Relaxed point defects in CaZr3N4 (Pm-3m)

Each is one defect in a periodic cell, named by the atoms that it adds and removes. Nearby atoms may have rearranged, and its site needn't be the most stable one. Unless it was free, the lattice is the bulk crystal's, which may come from another functional.

One N vacancy (Ca8N31Zr24), relaxed in r2SCAN:
63
Lattice="9.2573 0 0 0 9.2573 0 0 0 9.2573" pbc="T T T"
Ca 0.008 0.008 0.008
Ca 4.62 0.008 0.008
Zr 6.943 2.314 0.003
Ca 0.008 4.62 0.008
Ca 4.62 4.62 0.008
Zr 2.314 6.943 0.003
Zr 6.943 6.943 0.003
Zr 6.943 0.003 2.314
Zr 4.703 2.314 2.314
N 6.943 2.314 2.314
Zr 9.183 2.314 2.314
N 4.641 4.641 2.314
Zr 6.943 4.626 2.314
N 9.245 4.641 2.314
Zr 2.314 4.703 2.314
Zr 0.003 6.943 2.314
N 2.314 6.943 2.314
Zr 4.626 6.943 2.314
N 6.943 6.943 2.314
Zr 2.314 9.183 2.314
N 4.641 9.245 2.314
N 9.245 9.245 2.314
Ca 0.008 0.008 4.62
Ca 4.62 0.008 4.62
N 4.641 2.314 4.641
Zr 6.943 2.314 4.626
N 9.245 2.314 4.641
Ca 0.008 4.62 4.62
N 2.314 4.641 4.641
Ca 4.62 4.62 4.62
N 6.943 4.638 4.638
Zr 2.314 6.943 4.626
N 4.638 6.943 4.638
Zr 6.943 6.943 4.626
N 9.248 6.943 4.638
N 2.314 9.245 4.641
N 6.943 9.248 4.638
Zr 2.314 2.314 4.703
Zr 2.314 0.003 6.943
Zr 6.943 0.003 6.943
Zr 0.003 2.314 6.943
N 2.314 2.314 6.943
Zr 4.626 2.314 6.943
N 6.943 2.314 6.943
Zr 2.314 4.626 6.943
N 4.638 4.638 6.943
Zr 6.943 4.626 6.943
N 9.248 4.638 6.943
Zr 0.003 6.943 6.943
N 2.314 6.943 6.943
Zr 4.626 6.943 6.943
N 6.943 6.943 6.943
N 4.638 9.248 6.943
N 9.248 9.248 6.943
Zr 2.314 2.314 9.183
N 4.641 2.314 9.245
N 9.245 2.314 9.245
N 2.314 4.641 9.245
N 6.943 4.638 9.248
N 4.638 6.943 9.248
N 9.248 6.943 9.248
N 2.314 9.245 9.245
N 6.943 9.248 9.248
